Relaxed structures from a DFT study of interstitial H near the interface of pseudomorphic Si0.5Ge0.5 on Si(001)

They can include metastable forms and reference structures, such as a clean host or a free molecule. Learned potentials proposed many of the starting structures, and made any amorphous part.

A periodic cell (Ge60HSi180, charge -1), relaxed in r2SCAN:
241
Lattice="12.174 0 0 0 12.174 0 0 0 33.1968" pbc="T T T"
Ge 7.91 0.599 0.7
Si 11.589 1.821 0.683
Si 3.044 3.025 0.738
Si 6.673 4.268 0.681
Ge 10.343 5.474 0.677
Ge 1.832 6.674 0.725
Si 5.464 7.968 0.698
Ge 9.117 9.165 0.711
Ge 0.628 10.314 0.709
Si 4.267 11.575 0.735
Ge 0.025 0.023 2.117
Si 3.652 1.21 2.116
Ge 7.251 2.454 2.113
Ge 10.996 3.63 2.105
Si 2.415 4.818 2.116
Ge 6.075 6.111 2.058
Ge 9.785 7.319 2.136
Si 1.228 8.5 2.131
Si 4.893 9.764 2.101
Si 8.481 10.963 2.131
Si 1.864 0.613 3.516
Si 5.447 1.79 3.518
Ge 9.128 3.042 3.523
Si 0.629 4.256 3.521
Ge 4.231 5.475 3.502
Ge 7.9 6.729 3.529
Si 11.637 7.879 3.521
Ge 3.059 9.149 3.513
Si 6.683 10.361 3.511
Ge 10.32 11.556 3.51
Ge 1.224 2.425 4.941
Ge 4.864 3.616 4.941
Si 0.028 6.062 4.885
Si 3.649 7.303 4.901
Si 7.287 8.562 4.896
Ge 10.995 9.7 4.906
Si 2.468 11.002 4.905
Si 6.081 12.169 4.898
Ge 9.726 1.21 4.989
Ge 8.499 4.871 4.963
Si 7.851 0.609 6.321
Si 6.689 4.215 6.348
Ge 10.4 5.471 6.34
Ge 1.847 6.656 6.308
Ge 5.477 7.9 6.287
Ge 9.125 9.085 6.318
Ge 0.648 10.414 6.33
Si 4.269 11.594 6.274
Si 11.578 1.81 6.369
Si 3.039 3.051 6.358
Ge 3.66 1.211 7.737
Si 7.263 2.405 7.704
Si 10.994 3.619 7.717
Si 2.467 4.843 7.738
Ge 6.087 6.046 7.744
Si 9.728 7.271 7.745
Ge 1.208 8.518 7.73
Ge 4.856 9.773 7.692
Ge 8.554 10.983 7.714
Si 0.012 0.033 7.777
Si 5.489 1.858 9.136
Ge 9.131 3 9.061
Ge 0.634 4.229 9.145
Si 4.252 5.434 9.139
Si 7.934 6.68 9.106
Ge 6.705 10.362 9.138
Si 10.386 11.54 9.13
Si 1.825 0.614 9.152
Ge 11.532 7.893 9.17
Ge 3.042 9.145 9.168
Ge 9.742 1.171 10.537
Si 4.839 3.632 10.527
Ge 8.516 4.85 10.496
Si 0.041 6.064 10.545
Ge 7.331 8.485 10.538
Si 10.922 9.743 10.538
Si 2.411 10.99 10.524
Ge 6.115 0.056 10.563
Si 1.27 2.409 10.56
Ge 3.668 7.253 10.565
Si 3.057 3.041 11.946
Ge 6.675 4.208 11.943
Ge 10.373 5.463 11.913
Si 1.829 6.623 11.947
Si 5.514 7.864 11.934
Si 9.132 9.174 11.94
Ge 0.594 10.353 11.917
Ge 4.224 11.596 11.936
Si 7.943 0.61 11.995
Ge 11.608 1.796 11.954
Si 3.656 1.251 13.338
Ge 9.684 7.309 13.318
Ge 1.226 8.47 13.317
Ge 4.925 9.709 13.291
Si 8.567 10.971 13.341
Si 7.34 2.411 13.365
Ge 10.96 3.64 13.396
Si 2.438 4.838 13.353
Ge 6.064 6.066 13.392
Si 12.166 12.141 13.366
Ge 1.831 0.607 14.721
Si 0.64 4.255 14.747
Ge 3.109 9.037 14.731
Si 10.367 11.556 14.739
Ge 5.487 1.823 14.762
Si 9.105 3.055 14.768
Si 4.223 5.438 14.777
Si 7.912 6.657 14.77
Ge 11.537 7.894 14.751
Ge 6.743 10.373 14.754
Si 10.912 9.727 16.11
Ge 2.521 10.922 16.114
Ge 9.723 1.205 16.15
Ge 1.231 2.45 16.181
Si 4.872 3.659 16.165
Si 8.515 4.862 16.153
Ge 0.012 6.047 16.178
Si 3.666 7.235 16.179
Ge 7.325 8.488 16.176
Si 6.086 12.172 16.184
Si 0.703 10.027 17.3
Si 6.693 4.27 17.529
Si 10.309 5.485 17.546
Si 7.885 0.61 17.558
Si 11.528 1.912 17.555
Si 3.089 3.038 17.56
Si 1.862 6.647 17.562
Si 5.465 7.885 17.552
Si 9.156 9.15 17.565
Si 4.296 11.556 17.572
H 0.313 11.273 18.24
Si 3.664 1.211 18.915
Si 7.292 2.449 18.908
Si 10.928 3.697 18.934
Si 2.455 4.84 18.933
Si 6.09 6.078 18.915
Si 9.737 7.319 18.912
Si 1.24 8.446 18.924
Si 4.876 9.721 18.913
Si 8.511 10.968 18.914
Si 12.048 0.346 19.19
Si 1.863 0.669 20.343
Si 5.476 1.838 20.284
Si 9.112 3.054 20.288
Si 0.604 4.274 20.282
Si 4.269 5.479 20.289
Si 7.911 6.708 20.275
Si 11.56 7.917 20.279
Si 3.042 9.146 20.274
Si 6.694 10.347 20.282
Si 10.274 11.591 20.35
Si 6.079 0.007 21.641
Si 8.513 4.884 21.644
Si 0.002 6.098 21.644
Si 3.649 7.316 21.638
Si 7.304 8.526 21.644
Si 10.954 9.743 21.642
Si 2.426 10.961 21.643
Si 9.699 1.25 21.684
Si 1.219 2.479 21.677
Si 4.869 3.658 21.655
Si 7.88 0.627 23.034
Si 11.556 1.842 23.012
Si 3.047 3.075 23.033
Si 6.692 4.275 23.013
Si 10.345 5.487 23.002
Si 1.826 6.712 23.004
Si 5.474 7.926 23.003
Si 9.127 9.138 23.007
Si 0.6 10.361 23.005
Si 4.254 11.578 23.002
Si 12.164 0.014 24.37
Si 3.646 1.23 24.368
Si 7.284 2.454 24.385
Si 10.951 3.666 24.374
Si 2.434 4.898 24.383
Si 6.08 6.101 24.367
Si 9.736 7.312 24.367
Si 1.212 8.536 24.365
Si 4.864 9.752 24.362
Si 8.514 10.964 24.369
Si 1.819 0.623 25.726
Si 5.463 1.84 25.736
Si 9.124 3.053 25.731
Si 0.603 4.279 25.731
Si 4.259 5.498 25.736
Si 7.91 6.705 25.726
Si 11.561 7.925 25.728
Si 3.039 9.144 25.722
Si 6.689 10.355 25.726
Si 10.34 11.575 25.728
Si 6.081 0.009 27.086
Si 9.735 1.226 27.09
Si 1.213 2.45 27.085
Si 4.86 3.664 27.094
Si 8.515 4.877 27.091
Si 12.169 6.101 27.091
Si 3.647 7.321 27.089
Si 7.299 8.529 27.087
Si 10.95 9.75 27.088
Si 2.431 10.97 27.081
Si 7.906 0.615 28.447
Si 11.566 1.836 28.445
Si 10.343 5.486 28.449
Si 5.474 7.919 28.447
Si 9.123 9.14 28.449
Si 0.608 10.362 28.44
Si 4.256 11.575 28.444
Si 3.037 3.057 28.451
Si 6.691 4.264 28.453
Si 1.824 6.711 28.45
Si 0.009 0.012 29.806
Si 3.647 1.226 29.804
Si 7.296 2.434 29.812
Si 10.957 3.658 29.809
Si 2.434 4.884 29.81
Si 6.076 6.089 29.806
Si 9.727 7.31 29.807
Si 1.216 8.541 29.805
Si 4.867 9.745 29.796
Si 8.517 10.967 29.809
Si 1.835 0.612 31.177
Si 5.464 1.832 31.172
Si 9.129 3.042 31.163
Si 0.615 4.261 31.166
Si 4.257 5.485 31.178
Si 7.897 6.701 31.166
Si 11.559 7.924 31.154
Si 3.048 9.14 31.164
Si 6.684 10.355 31.159
Si 10.355 11.578 31.155
Si 9.766 1.225 32.524
Si 1.235 2.439 32.538
Si 4.846 3.651 32.544
Si 8.485 4.859 32.511
Si 0.004 6.096 32.495
Si 3.666 7.323 32.529
Si 7.277 8.528 32.52
Si 10.955 9.751 32.504
Si 2.472 10.963 32.535
Si 6.056 12.17 32.523

A periodic cell (Ge60HSi180, charge +1), relaxed in r2SCAN:
241
Lattice="12.174 0 0 0 12.174 0 0 0 33.1968" pbc="T T T"
Ge 7.908 0.597 0.702
Si 11.588 1.82 0.687
Si 3.043 3.024 0.741
Si 6.673 4.267 0.683
Ge 10.344 5.474 0.678
Ge 1.833 6.673 0.727
Si 5.464 7.966 0.699
Ge 9.116 9.164 0.713
Ge 0.627 10.313 0.711
Si 4.267 11.573 0.736
Ge 0.022 0.022 2.119
Si 3.65 1.209 2.119
Ge 7.248 2.454 2.116
Ge 10.993 3.63 2.107
Si 2.411 4.819 2.119
Ge 6.072 6.11 2.061
Ge 9.783 7.318 2.137
Si 1.225 8.499 2.131
Si 4.889 9.763 2.104
Si 8.478 10.963 2.134
Si 1.859 0.616 3.517
Si 5.441 1.793 3.52
Ge 9.123 3.044 3.524
Si 0.621 4.261 3.523
Ge 4.226 5.477 3.503
Ge 7.896 6.731 3.53
Si 11.632 7.882 3.522
Ge 3.053 9.15 3.513
Si 6.678 10.363 3.514
Ge 10.315 11.559 3.511
Ge 1.217 2.43 4.94
Ge 4.857 3.62 4.941
Si 0.018 6.066 4.889
Si 3.641 7.306 4.901
Si 7.281 8.563 4.897
Ge 10.987 9.703 4.906
Si 2.46 11.004 4.904
Si 6.074 12.172 4.899
Ge 9.719 1.214 4.99
Ge 8.491 4.873 4.963
Si 7.843 0.616 6.321
Si 6.68 4.22 6.348
Ge 10.387 5.478 6.342
Ge 1.839 6.661 6.309
Ge 5.468 7.903 6.285
Ge 9.116 9.091 6.319
Ge 0.638 10.42 6.33
Si 4.259 11.598 6.273
Si 11.57 1.817 6.369
Si 3.028 3.059 6.356
Ge 3.645 1.219 7.732
Si 7.254 2.412 7.707
Si 10.986 3.628 7.718
Si 2.457 4.851 7.741
Ge 6.074 6.051 7.743
Si 9.713 7.279 7.749
Ge 1.197 8.525 7.728
Ge 4.844 9.777 7.689
Ge 8.542 10.989 7.714
Si 0 0.04 7.776
Si 1.812 0.623 9.149
Si 5.468 1.87 9.128
Ge 9.122 3.01 9.061
Ge 0.624 4.239 9.148
Si 4.24 5.443 9.143
Si 7.912 6.691 9.109
Ge 6.689 10.37 9.134
Si 10.373 11.55 9.128
Ge 11.521 7.901 9.167
Ge 3.029 9.153 9.166
Ge 6.086 0.065 10.548
Ge 9.732 1.183 10.538
Si 4.827 3.64 10.527
Ge 8.501 4.861 10.492
Si 0.031 6.078 10.549
Ge 7.299 8.496 10.543
Si 10.906 9.751 10.533
Si 2.399 11.001 10.519
Si 1.26 2.417 10.562
Ge 3.655 7.266 10.567
Si 3.045 3.049 11.949
Ge 6.662 4.22 11.94
Ge 10.362 5.468 11.909
Si 9.112 9.18 11.929
Ge 0.577 10.367 11.909
Ge 4.205 11.607 11.937
Si 7.908 0.635 11.97
Ge 11.598 1.807 11.958
Si 1.82 6.636 11.954
Si 5.484 7.883 11.953
Si 3.643 1.259 13.343
Ge 9.657 7.312 13.311
Ge 1.219 8.497 13.312
Ge 4.872 9.728 13.319
Si 8.506 10.985 13.298
Si 7.326 2.425 13.364
Ge 10.955 3.654 13.398
Si 2.432 4.85 13.354
Ge 6.048 6.075 13.393
Si 12.16 12.146 13.365
Ge 1.817 0.629 14.736
Si 0.635 4.275 14.748
Ge 11.535 7.876 14.727
Si 10.296 11.605 14.676
Ge 5.478 1.835 14.765
Si 9.098 3.062 14.765
Si 4.213 5.447 14.781
Si 7.897 6.653 14.772
Ge 3.059 9.064 14.781
Ge 6.715 10.382 14.752
Si 10.63 9.677 15.94
Si 6.11 0.018 16.181
Ge 9.729 1.224 16.158
Ge 1.231 2.478 16.187
Si 4.869 3.673 16.17
Si 8.512 4.861 16.156
Ge 0.006 6.059 16.195
Si 3.656 7.244 16.186
Ge 7.28 8.483 16.164
Ge 2.532 10.98 16.171
H 11.896 10.165 16.77
Si 6.693 4.271 17.532
Si 7.901 0.614 17.563
Si 11.568 1.842 17.561
Si 3.087 3.061 17.569
Si 10.317 5.449 17.553
Si 1.854 6.688 17.57
Si 5.445 7.887 17.567
Si 9.089 9.12 17.595
Si 4.342 11.589 17.588
Si 0.893 10.455 17.796
Si 3.679 1.234 18.932
Si 7.304 2.45 18.912
Si 10.947 3.649 18.933
Si 2.451 4.868 18.939
Si 6.095 6.08 18.924
Si 9.754 7.287 18.917
Si 4.887 9.732 18.926
Si 8.521 10.974 18.928
Si 0.004 0.073 18.99
Si 1.252 8.476 18.979
Si 1.863 0.64 20.319
Si 5.496 1.839 20.296
Si 9.124 3.044 20.289
Si 0.612 4.263 20.283
Si 4.276 5.479 20.297
Si 7.921 6.698 20.284
Si 11.562 7.908 20.3
Si 3.078 9.139 20.317
Si 6.707 10.341 20.296
Si 10.344 11.565 20.303
Si 6.096 0.003 21.648
Si 8.528 4.874 21.649
Si 9.737 1.223 21.656
Si 1.227 2.457 21.668
Si 4.881 3.658 21.661
Si 0.009 6.082 21.654
Si 3.674 7.301 21.665
Si 7.318 8.518 21.655
Si 10.962 9.74 21.657
Si 2.445 10.966 21.663
Si 7.917 0.607 23.016
Si 11.569 1.83 23.012
Si 3.056 3.056 23.022
Si 6.707 4.267 23.017
Si 10.354 5.479 23.012
Si 1.835 6.7 23.013
Si 5.496 7.915 23.021
Si 9.138 9.129 23.018
Si 0.615 10.353 23.015
Si 4.274 11.573 23.016
Si 0.003 0.005 24.373
Si 3.659 1.224 24.374
Si 7.312 2.437 24.373
Si 10.962 3.655 24.374
Si 2.443 4.878 24.379
Si 6.098 6.089 24.381
Si 9.748 7.303 24.376
Si 1.223 8.525 24.372
Si 4.879 9.743 24.373
Si 8.528 10.957 24.375
Si 1.831 0.615 25.73
Si 5.485 1.83 25.732
Si 9.137 3.043 25.734
Si 0.614 4.267 25.733
Si 4.269 5.482 25.736
Si 7.924 6.696 25.738
Si 11.572 7.917 25.735
Si 3.05 9.135 25.728
Si 6.702 10.348 25.735
Si 10.352 11.568 25.735
Si 6.091 0.002 27.09
Si 9.744 1.219 27.096
Si 1.223 2.442 27.091
Si 4.877 3.653 27.093
Si 8.528 4.867 27.097
Si 0.004 6.092 27.096
Si 3.655 7.309 27.089
Si 7.309 8.522 27.093
Si 10.96 9.742 27.095
Si 2.44 10.962 27.085
Si 5.48 7.91 28.446
Si 0.617 10.355 28.446
Si 4.263 11.568 28.446
Si 7.913 0.61 28.451
Si 11.574 1.829 28.451
Si 3.05 3.048 28.45
Si 6.701 4.258 28.455
Si 10.352 5.479 28.455
Si 1.831 6.703 28.453
Si 9.131 9.134 28.455
Si 0.015 0.005 29.81
Si 3.653 1.219 29.808
Si 7.302 2.429 29.817
Si 10.964 3.652 29.814
Si 2.443 4.876 29.81
Si 6.083 6.084 29.809
Si 9.734 7.304 29.811
Si 1.221 8.533 29.808
Si 4.871 9.737 29.798
Si 8.522 10.962 29.814
Si 1.839 0.607 31.18
Si 5.468 1.829 31.177
Si 9.134 3.038 31.168
Si 0.623 4.256 31.167
Si 4.263 5.481 31.181
Si 7.902 6.697 31.169
Si 11.564 7.92 31.157
Si 3.052 9.135 31.167
Si 6.687 10.35 31.162
Si 10.358 11.575 31.159
Si 9.767 1.222 32.528
Si 1.237 2.435 32.541
Si 4.848 3.648 32.547
Si 8.487 4.856 32.514
Si 0.007 6.092 32.497
Si 3.669 7.319 32.531
Si 7.279 8.524 32.522
Si 10.956 9.747 32.508
Si 2.473 10.959 32.538
Si 6.057 12.165 32.524

A periodic cell (Ge60HSi180, charge +1), relaxed in r2SCAN:
241
Lattice="12.174 0 0 0 12.174 0 0 0 33.1968" pbc="T T T"
Ge 7.914 0.595 0.701
Si 11.595 1.817 0.686
Si 3.05 3.022 0.74
Si 6.68 4.265 0.682
Ge 10.351 5.471 0.678
Ge 1.839 6.67 0.726
Si 5.471 7.964 0.698
Ge 9.122 9.162 0.711
Ge 0.633 10.311 0.71
Si 4.273 11.571 0.735
Ge 0.03 0.021 2.118
Si 3.658 1.208 2.118
Ge 7.256 2.453 2.115
Ge 11.002 3.628 2.107
Si 2.42 4.817 2.119
Ge 6.08 6.109 2.06
Ge 9.79 7.317 2.135
Si 1.233 8.498 2.13
Si 4.898 9.762 2.103
Si 8.486 10.962 2.132
Si 1.867 0.617 3.517
Si 5.45 1.795 3.52
Ge 9.132 3.044 3.523
Si 0.631 4.26 3.523
Ge 4.234 5.478 3.502
Ge 7.904 6.731 3.529
Si 11.639 7.882 3.52
Ge 3.061 9.151 3.511
Si 6.686 10.365 3.513
Ge 10.323 11.559 3.51
Si 6.086 0.002 4.899
Ge 1.228 2.43 4.941
Ge 4.867 3.623 4.941
Si 0.026 6.068 4.887
Si 3.651 7.309 4.899
Si 7.29 8.566 4.895
Ge 10.997 9.705 4.904
Si 2.471 11.007 4.903
Ge 9.729 1.215 4.989
Ge 8.501 4.875 4.962
Si 7.855 0.621 6.323
Si 6.69 4.225 6.348
Ge 10.396 5.482 6.342
Ge 1.846 6.666 6.305
Ge 5.478 7.908 6.284
Ge 9.125 9.095 6.316
Ge 0.648 10.424 6.327
Si 4.271 11.603 6.272
Si 11.58 1.821 6.369
Si 3.041 3.061 6.359
Ge 3.662 1.221 7.735
Si 7.267 2.42 7.709
Si 10.995 3.632 7.717
Si 2.466 4.857 7.736
Ge 6.086 6.058 7.743
Si 9.723 7.286 7.747
Ge 1.208 8.531 7.725
Ge 4.859 9.784 7.688
Ge 8.554 10.993 7.714
Si 0.012 0.044 7.775
Si 1.825 0.628 9.148
Si 5.488 1.87 9.134
Ge 9.132 3.023 9.066
Ge 0.633 4.247 9.144
Si 4.247 5.453 9.135
Si 7.924 6.702 9.11
Ge 6.704 10.373 9.137
Si 10.385 11.555 9.128
Ge 11.531 7.912 9.164
Ge 3.041 9.164 9.16
Ge 9.739 1.189 10.534
Si 4.833 3.648 10.515
Ge 8.518 4.879 10.498
Si 0.041 6.088 10.542
Si 10.92 9.759 10.537
Si 2.411 11.007 10.52
Ge 6.113 0.067 10.561
Si 1.271 2.425 10.556
Ge 3.67 7.279 10.557
Ge 7.318 8.505 10.551
Ge 11.606 1.815 11.945
Si 3.057 3.054 11.943
Ge 6.663 4.236 11.925
Ge 10.374 5.505 11.919
Si 1.831 6.658 11.937
Si 9.13 9.19 11.941
Ge 0.593 10.371 11.914
Ge 4.221 11.61 11.935
Si 7.94 0.624 11.991
Si 5.495 7.892 11.95
Si 3.655 1.263 13.339
Si 7.316 2.436 13.338
Si 2.454 4.874 13.325
Ge 9.697 7.348 13.345
Ge 1.226 8.497 13.319
Ge 4.893 9.735 13.322
Si 8.563 10.985 13.341
Ge 10.961 3.666 13.376
Ge 6.064 6.085 13.39
Si 12.162 12.161 13.357
Ge 1.828 0.608 14.718
Si 9.078 3.1 14.722
Si 0.645 4.322 14.702
Si 10.371 11.56 14.733
Ge 5.487 1.836 14.761
Si 4.223 5.459 14.775
Si 7.91 6.676 14.768
Ge 11.548 7.961 14.778
Ge 3.071 9.08 14.773
Ge 6.739 10.383 14.752
Ge 9.661 1.23 16.081
Ge 1.277 2.517 16.11
Si 8.51 4.878 16.147
Si 6.093 0.006 16.178
Si 4.871 3.674 16.161
Ge 0.019 6.086 16.172
Si 3.666 7.254 16.18
Ge 7.317 8.499 16.174
Si 10.939 9.789 16.177
Ge 2.463 10.956 16.188
Si 11.455 2.152 17.323
Si 6.695 4.274 17.524
Si 10.316 5.495 17.532
Si 0.62 10.265 17.541
Si 7.888 0.609 17.563
Si 3.091 3.054 17.568
Si 1.866 6.67 17.565
Si 5.465 7.889 17.555
Si 9.153 9.142 17.556
Si 4.306 11.558 17.567
H 11.903 0.87 18.148
Si 3.68 1.208 18.91
Si 7.294 2.448 18.901
Si 2.463 4.858 18.933
Si 6.096 6.079 18.917
Si 9.747 7.315 18.914
Si 1.24 8.471 18.933
Si 4.881 9.721 18.918
Si 8.517 10.952 18.91
Si 10.925 3.721 18.957
Si 0.104 11.871 19.151
Si 1.899 0.603 20.336
Si 5.489 1.828 20.287
Si 9.11 3.033 20.285
Si 0.629 4.255 20.282
Si 4.282 5.47 20.294
Si 7.922 6.692 20.276
Si 11.575 7.885 20.286
Si 3.059 9.12 20.286
Si 6.703 10.333 20.285
Si 10.3 11.527 20.341
Si 8.526 4.867 21.647
Si 3.666 7.295 21.65
Si 7.315 8.509 21.647
Si 6.098 12.166 21.639
Si 9.743 1.222 21.66
Si 1.216 2.431 21.656
Si 4.88 3.646 21.654
Si 0.011 6.07 21.656
Si 10.962 9.696 21.673
Si 2.465 10.925 21.678
Si 7.916 0.598 23.011
Si 11.571 1.818 23.018
Si 3.052 3.038 23.009
Si 6.705 4.254 23.013
Si 10.354 5.464 23.01
Si 1.839 6.687 23.009
Si 5.49 7.904 23.01
Si 9.13 9.106 23.025
Si 0.616 10.336 23.018
Si 4.288 11.556 23.023
Si 3.66 1.211 24.369
Si 7.314 2.427 24.371
Si 10.963 3.645 24.376
Si 2.443 4.862 24.372
Si 6.096 6.079 24.373
Si 9.748 7.284 24.38
Si 1.226 8.509 24.375
Si 4.886 9.726 24.376
Si 8.53 10.946 24.372
Si 0.005 12.164 24.375
Si 1.834 0.604 25.729
Si 5.486 1.819 25.728
Si 9.138 3.031 25.734
Si 0.617 4.257 25.732
Si 4.27 5.469 25.73
Si 7.921 6.681 25.737
Si 11.573 7.904 25.735
Si 3.054 9.123 25.728
Si 6.707 10.337 25.735
Si 10.353 11.556 25.734
Si 9.747 1.208 27.096
Si 1.226 2.432 27.089
Si 4.88 3.643 27.09
Si 8.529 4.855 27.096
Si 0.008 6.081 27.096
Si 3.658 7.296 27.087
Si 7.314 8.51 27.093
Si 10.963 9.731 27.094
Si 2.443 10.951 27.084
Si 6.094 12.166 27.087
Si 7.915 0.601 28.45
Si 3.053 3.04 28.449
Si 5.483 7.9 28.444
Si 0.62 10.347 28.445
Si 4.267 11.56 28.445
Si 11.577 1.821 28.45
Si 6.703 4.248 28.455
Si 10.355 5.47 28.454
Si 1.835 6.694 28.452
Si 9.135 9.124 28.455
Si 3.658 1.212 29.806
Si 7.306 2.421 29.817
Si 10.968 3.644 29.813
Si 2.448 4.868 29.809
Si 6.088 6.076 29.808
Si 9.739 7.296 29.811
Si 1.226 8.526 29.807
Si 4.875 9.729 29.796
Si 8.526 10.955 29.812
Si 0.019 12.172 29.809
Si 1.844 0.602 31.179
Si 5.472 1.823 31.176
Si 9.138 3.032 31.167
Si 0.628 4.25 31.166
Si 4.268 5.475 31.18
Si 7.906 6.691 31.168
Si 11.569 7.914 31.156
Si 3.056 9.13 31.166
Si 6.691 10.344 31.161
Si 10.363 11.569 31.158
Si 9.773 1.217 32.527
Si 1.244 2.431 32.541
Si 4.854 3.644 32.546
Si 8.494 4.851 32.513
Si 0.014 6.088 32.496
Si 3.675 7.315 32.53
Si 7.285 8.52 32.521
Si 10.962 9.743 32.507
Si 2.479 10.955 32.537
Si 6.063 12.16 32.523
